Relaxed crystal structures

CsBr (Pm-3m), relaxed in r2SCAN0:
{"group": "Pm-3m", "cell": {"a": 4.31}, "sites": [["Cs", "1a", 0, 0, 0], ["Br", "1b", 0.5, 0.5, 0.5]]}

CsCl (Pm-3m), relaxed in r2SCAN0:
{"group": "Pm-3m", "cell": {"a": 4.127}, "sites": [["Cs", "1a", 0, 0, 0], ["Cl", "1b", 0.5, 0.5, 0.5]]}

RbCl (Pm-3m), relaxed in r2SCAN0:
{"group": "Pm-3m", "cell": {"a": 3.92}, "sites": [["Rb", "1a", 0, 0, 0], ["Cl", "1b", 0.5, 0.5, 0.5]]}

NaF (Pm-3m), relaxed in r2SCAN0:
{"group": "Pm-3m", "cell": {"a": 2.772}, "sites": [["Na", "1a", 0, 0, 0], ["F", "1b", 0.5, 0.5, 0.5]]}

RbBr (Pm-3m), relaxed in r2SCAN0:
{"group": "Pm-3m", "cell": {"a": 4.115}, "sites": [["Rb", "1a", 0, 0, 0], ["Br", "1b", 0.5, 0.5, 0.5]]}

CaO (Pm-3m), relaxed in r2SCAN0:
{"group": "Pm-3m", "cell": {"a": 2.891}, "sites": [["Ca", "1a", 0, 0, 0], ["O", "1b", 0.5, 0.5, 0.5]]}

CsF (Pm-3m), relaxed in r2SCAN0:
{"group": "Pm-3m", "cell": {"a": 3.618}, "sites": [["Cs", "1a", 0, 0, 0], ["F", "1b", 0.5, 0.5, 0.5]]}
